Relaxed structures from a DFT study of Hf in place of Zr at the 180° domain wall on (110) in polar orthorhombic (Pca21) Hf0.5Zr0.5O2

They can include metastable forms and reference structures, such as a clean host or a free molecule. Learned potentials proposed many of the starting structures, and made any amorphous part.

The defect with the wall at one place (Hf37O144Zr35), relaxed in r2SCAN+rVV10:
216
Lattice="10.1258 0 0 5.0629 7.2776 0 0.0004 -2.2373 32.5797" pbc="T T T"
O 2.263 2.008 0.038
O 7.326 2.008 0.038
Zr 7.714 3.934 0.721
Zr 12.777 3.934 0.721
Zr 2.463 0.146 0.832
Zr 7.526 0.146 0.832
O 4.627 2.893 1.023
O 9.69 2.893 1.023
O 6.354 5.623 1.015
O 11.417 5.623 1.015
O 8.896 5.66 1.108
O 13.958 5.659 1.108
O 3.796 0.575 2.451
O 8.859 0.575 2.451
O 7.033 3.268 2.52
O 12.096 3.268 2.521
O 1.255 0.602 2.632
O 6.318 0.602 2.632
Hf 5.078 6.088 2.744
Hf 10.141 6.089 2.744
Hf 5.105 2.309 2.897
Hf 10.168 2.309 2.897
O 4.47 4.248 3.397
O 9.533 4.248 3.397
O 6.962 5.746 3.756
O 12.024 5.746 3.756
Zr 2.562 0.451 4.328
Zr 7.625 0.45 4.328
Zr 7.638 3.965 4.451
Zr 12.7 3.965 4.451
O 3.841 2.118 4.623
O 8.904 2.118 4.623
O 6.358 2.245 4.715
O 11.421 2.245 4.715
O 9.473 6.646 4.655
O 14.536 6.646 4.655
O 1.868 -0.152 6.14
O 6.931 -0.152 6.14
O 3.839 4.302 6.126
O 8.902 4.302 6.126
O 6.355 4.419 6.236
O 11.418 4.419 6.236
Hf 5.09 2.585 6.378
Hf 10.153 2.585 6.378
Hf 5.09 6.096 6.505
Hf 10.153 6.096 6.505
O 4.413 0.766 6.996
O 9.476 0.766 6.996
O 6.929 2.266 7.424
O 11.992 2.266 7.424
Zr 7.62 4.233 7.965
Zr 12.684 4.233 7.964
Zr 2.558 0.476 8.086
Zr 7.621 0.476 8.086
O 8.896 5.912 8.227
O 13.959 5.912 8.226
O 4.401 3.143 8.306
O 9.464 3.144 8.306
O 6.347 6.037 8.341
O 11.41 6.037 8.341
O 3.827 0.801 9.761
O 8.89 0.802 9.761
O 6.919 3.645 9.78
O 11.981 3.645 9.78
O 1.283 0.929 9.871
O 6.346 0.93 9.871
Hf 5.086 6.371 10.01
Hf 10.149 6.371 10.011
Hf 5.084 2.605 10.143
Hf 10.146 2.604 10.143
O 4.403 4.559 10.625
O 9.466 4.56 10.627
O 6.924 6.06 11.056
O 11.99 6.061 11.055
Zr 2.551 0.741 11.601
Zr 7.614 0.741 11.601
Zr 7.612 4.261 11.718
Zr 12.676 4.26 11.717
O 4.4 -0.337 11.946
O 9.463 -0.337 11.946
O 3.829 2.421 11.862
O 8.892 2.422 11.862
O 6.346 2.538 11.974
O 11.408 2.535 11.974
O 1.854 0.142 13.434
O 6.915 0.146 13.434
O 8.884 4.593 13.391
O 13.953 4.592 13.383
O 6.346 4.725 13.48
O 11.403 4.725 13.47
Hf 5.095 2.883 13.649
Hf 10.153 2.882 13.646
Hf 5.074 -0.889 13.78
Hf 10.14 -0.891 13.779
O 4.427 1.079 14.296
O 9.492 1.08 14.293
O 6.98 2.587 14.654
O 12.032 2.578 14.652
Hf 7.621 4.528 15.196
Zr 12.676 4.529 15.202
Zr 2.521 0.754 15.353
Zr 7.585 0.76 15.353
O 3.774 -1.049 15.46
O 8.842 -1.038 15.458
O 4.497 3.527 15.566
O 9.548 3.531 15.567
O 1.234 -1.03 15.655
O 6.29 -1.015 15.654
O 6.325 1.183 16.985
O 11.386 1.179 16.983
O 3.813 1.229 17.081
O 8.876 1.227 17.082
O 7.132 3.902 17.051
O 12.192 3.89 17.058
Hf 4.96 -0.575 17.259
Hf 10.026 -0.578 17.257
Hf 5.166 2.907 17.382
Hf 10.223 2.905 17.382
O 4.79 4.828 18.009
O 9.855 4.827 18.007
O 2.907 -0.852 18.146
O 7.967 -0.856 18.144
Zr 2.517 1.072 18.828
Zr 7.58 1.069 18.828
Zr 7.767 4.56 18.933
Zr 12.83 4.56 18.938
O 5.604 0.029 19.13
O 10.666 0.029 19.13
O 3.877 2.758 19.12
O 8.94 2.758 19.119
O 6.399 2.797 19.212
O 11.46 2.796 19.215
O 3.198 0.405 20.628
O 8.261 0.403 20.628
O 6.435 4.989 20.556
O 11.498 4.989 20.558
O 8.977 5.016 20.737
O 14.04 5.016 20.738
Hf 5.154 3.224 20.849
Hf 10.216 3.224 20.85
Hf 5.126 -0.555 21.005
Hf 10.19 -0.555 21.004
O 5.762 1.385 21.503
O 10.824 1.384 21.504
O 3.27 2.882 21.86
O 8.332 2.882 21.86
Zr 7.67 4.864 22.431
Zr 12.733 4.864 22.432
Zr 2.595 1.101 22.557
Zr 7.658 1.101 22.557
O 1.328 -0.746 22.73
O 6.391 -0.746 22.73
O 3.875 -0.619 22.821
O 8.938 -0.62 22.821
O 5.822 3.782 22.76
O 10.885 3.782 22.76
O 6.396 1.438 24.236
O 11.458 1.438 24.236
O 8.364 4.261 24.243
O 13.427 4.261 24.244
O 3.878 1.555 24.338
O 8.941 1.555 24.338
Hf 5.14 -0.279 24.484
Hf 10.203 -0.279 24.484
Hf 5.143 3.23 24.611
Hf 10.206 3.231 24.611
O 5.813 5.18 25.102
O 10.876 5.18 25.102
O 3.293 -0.592 25.524
O 8.356 -0.592 25.524
Zr 2.613 1.367 26.071
Zr 7.676 1.367 26.071
Zr 7.675 4.885 26.185
Zr 12.739 4.885 26.186
O 6.398 3.047 26.334
O 11.461 3.047 26.334
O 5.825 0.289 26.417
O 10.888 0.289 26.417
O 3.883 3.16 26.439
O 8.946 3.16 26.439
O 3.311 0.767 27.904
O 8.374 0.767 27.904
O 6.403 5.219 27.855
O 11.466 5.219 27.855
O 8.95 5.35 27.938
O 14.013 5.35 27.938
Hf 5.136 3.508 28.114
Hf 10.199 3.508 28.114
Hf 5.152 -0.263 28.25
Hf 10.215 -0.264 28.25
O 5.801 1.706 28.764
O 10.864 1.706 28.764
O 8.314 3.204 29.116
O 13.377 3.204 29.116
Zr 7.679 5.154 29.672
Zr 12.742 5.154 29.673
Zr 2.644 1.383 29.823
Zr 7.707 1.383 29.823
O 1.388 -0.413 29.931
O 6.451 -0.413 29.931
O 5.724 4.155 30.036
O 10.787 4.155 30.036
O 3.938 -0.392 30.126
O 9.001 -0.392 30.126
O 3.906 1.808 31.456
O 8.969 1.808 31.456
O 8.158 4.514 31.53
O 13.221 4.514 31.53
O 6.418 1.855 31.555
O 11.48 1.855 31.555
Hf 5.269 0.051 31.73
Hf 10.332 0.051 31.73
Hf 5.067 3.531 31.856
Hf 10.13 3.531 31.856
O 0.373 -1.823 32.48
O 5.436 -1.823 32.48

The defect with the wall at one place (Hf37O144Zr35), relaxed in r2SCAN+rVV10:
216
Lattice="10.1258 0 0 5.0629 7.2776 0 0.0004 -2.2373 32.5797" pbc="T T T"
O 2.262 2.009 0.038
O 7.326 2.009 0.038
Zr 7.713 3.934 0.721
Zr 12.776 3.934 0.721
Zr 2.463 0.147 0.832
Zr 7.526 0.147 0.832
O 4.627 2.894 1.024
O 9.69 2.894 1.024
O 6.353 5.623 1.015
O 11.416 5.623 1.016
O 8.895 5.66 1.109
O 13.958 5.66 1.109
O 3.797 0.575 2.452
O 8.86 0.575 2.452
O 7.034 3.268 2.521
O 12.097 3.268 2.521
O 1.255 0.603 2.633
O 6.318 0.602 2.633
Hf 5.078 6.089 2.744
Hf 10.141 6.089 2.745
Hf 5.105 2.31 2.898
Hf 10.168 2.31 2.898
O 4.471 4.249 3.397
O 9.534 4.249 3.397
O 6.962 5.746 3.756
O 12.025 5.746 3.756
Zr 2.563 0.451 4.328
Zr 7.625 0.451 4.328
Zr 7.638 3.966 4.452
Zr 12.701 3.966 4.452
O 3.842 2.118 4.623
O 8.905 2.118 4.623
O 6.359 2.246 4.716
O 11.422 2.246 4.716
O 9.473 6.646 4.655
O 14.536 6.646 4.655
O 1.869 -0.151 6.14
O 6.932 -0.152 6.14
O 3.84 4.302 6.127
O 8.903 4.302 6.127
O 6.356 4.419 6.237
O 11.419 4.419 6.237
Hf 5.092 2.585 6.378
Hf 10.155 2.585 6.378
Hf 5.092 6.097 6.505
Hf 10.155 6.097 6.505
O 4.414 0.766 6.995
O 9.477 0.766 6.995
O 6.931 2.266 7.425
O 11.993 2.266 7.425
Zr 7.622 4.233 7.966
Zr 12.685 4.233 7.966
Zr 2.561 0.476 8.086
Zr 7.623 0.476 8.086
O 8.898 5.911 8.226
O 13.961 5.912 8.226
O 4.404 3.144 8.307
O 9.467 3.145 8.307
O 6.35 6.038 8.342
O 11.413 6.037 8.342
O 3.832 0.802 9.757
O 8.895 0.803 9.757
O 6.921 3.645 9.782
O 11.983 3.644 9.782
O 1.286 0.929 9.875
O 6.349 0.929 9.875
Hf 5.086 6.371 10.01
Hf 10.15 6.37 10.01
Hf 5.087 2.606 10.142
Hf 10.15 2.606 10.143
O 4.4 4.558 10.625
O 9.463 4.559 10.628
O 6.919 6.054 11.061
O 11.984 6.055 11.06
Zr 2.555 0.742 11.6
Zr 7.618 0.742 11.6
Zr 7.616 4.265 11.723
Zr 12.679 4.264 11.722
O 4.397 -0.347 11.941
O 9.46 -0.346 11.94
O 3.831 2.422 11.86
O 8.893 2.424 11.861
O 6.346 2.549 11.981
O 11.408 2.547 11.982
O 1.855 0.154 13.416
O 6.915 0.158 13.415
O 8.883 4.59 13.403
O 13.953 4.589 13.394
O 6.347 4.718 13.514
O 11.406 4.718 13.507
Hf 5.086 2.882 13.648
Hf 10.146 2.882 13.648
Hf 5.08 -0.885 13.779
Hf 10.146 -0.887 13.777
O 4.403 1.068 14.264
O 9.468 1.07 14.261
O 6.93 2.58 14.693
O 11.983 2.571 14.693
Hf 7.617 4.528 15.228
Zr 12.676 4.53 15.236
Zr 2.548 0.768 15.353
Zr 7.613 0.774 15.352
O 8.886 6.199 15.498
O 13.955 6.21 15.493
O 1.288 -0.968 15.607
O 6.345 -0.953 15.607
O 4.397 3.45 15.579
O 9.447 3.456 15.583
O 3.828 1.102 17.017
O 8.891 1.101 17.018
O 6.343 1.236 17.102
O 11.404 1.234 17.101
O 6.923 3.939 17.058
O 11.979 3.93 17.067
Hf 5.093 -0.608 17.279
Hf 10.159 -0.609 17.277
Hf 5.082 2.902 17.409
Hf 10.138 2.899 17.41
O 4.428 4.869 17.925
O 9.497 4.868 17.932
O 1.917 -0.909 18.282
O 6.979 -0.912 18.281
Zr 2.553 1.04 18.836
Zr 7.616 1.037 18.836
Zr 7.588 4.546 18.981
Zr 12.649 4.544 18.985
O 8.844 2.748 19.092
O 3.783 2.75 19.091
O 4.508 0.042 19.2
O 9.571 0.039 19.199
O 6.295 2.773 19.284
O 11.357 2.77 19.288
O 6.327 4.97 20.617
O 11.39 4.97 20.619
O 2.076 0.4 20.694
O 7.138 0.399 20.693
O 8.878 5.017 20.716
O 13.942 5.017 20.716
Hf 4.965 3.214 20.891
Hf 10.027 3.213 20.892
Hf 5.166 -0.584 21.018
Hf 10.23 -0.585 21.018
O 4.799 1.34 21.643
O 9.861 1.339 21.642
O 7.971 2.933 21.778
O 13.035 2.933 21.778
Zr 7.582 4.859 22.46
Zr 12.645 4.859 22.461
Zr 2.709 1.071 22.574
Zr 7.772 1.071 22.574
O 3.881 -0.73 22.757
O 8.944 -0.731 22.756
O 5.608 3.817 22.764
O 10.671 3.816 22.765
O 1.338 -0.692 22.851
O 6.401 -0.693 22.851
O 6.441 1.499 24.198
O 11.504 1.499 24.198
O 8.264 4.192 24.259
O 13.327 4.192 24.26
O 3.919 1.527 24.371
O 8.981 1.527 24.37
Hf 5.156 -0.265 24.487
Hf 10.219 -0.265 24.487
Hf 5.132 3.232 24.64
Hf 10.195 3.232 24.64
O 5.759 5.173 25.14
O 10.822 5.173 25.14
O 3.265 -0.602 25.492
O 8.328 -0.602 25.492
Zr 2.612 1.373 26.07
Zr 7.675 1.373 26.069
Zr 7.663 4.886 26.187
Zr 12.726 4.886 26.188
O 5.821 0.3 26.402
O 10.883 0.3 26.402
O 6.394 3.041 26.367
O 11.457 3.041 26.367
O 3.877 3.158 26.45
O 8.939 3.158 26.45
O 3.303 0.76 27.899
O 8.366 0.761 27.899
O 6.398 5.229 27.861
O 11.461 5.229 27.861
O 8.946 5.351 27.936
O 14.009 5.351 27.936
Hf 5.134 3.511 28.119
Hf 10.197 3.511 28.119
Hf 5.151 -0.262 28.249
Hf 10.213 -0.262 28.249
O 5.79 1.702 28.77
O 10.853 1.702 28.77
O 8.307 3.204 29.118
O 13.37 3.204 29.118
Zr 7.677 5.155 29.673
Zr 12.74 5.155 29.673
Zr 2.642 1.383 29.823
Zr 7.705 1.383 29.823
O 1.386 -0.413 29.933
O 6.449 -0.413 29.933
O 5.722 4.155 30.038
O 10.785 4.155 30.038
O 3.938 -0.391 30.122
O 9.001 -0.391 30.122
O 3.904 1.807 31.456
O 8.967 1.807 31.456
O 8.158 4.516 31.531
O 13.22 4.516 31.531
O 6.417 1.855 31.555
O 11.479 1.855 31.555
Hf 5.268 0.052 31.729
Hf 10.331 0.052 31.73
Hf 5.066 3.531 31.858
Hf 10.129 3.531 31.858
O 0.372 -1.822 32.481
O 5.436 -1.822 32.481
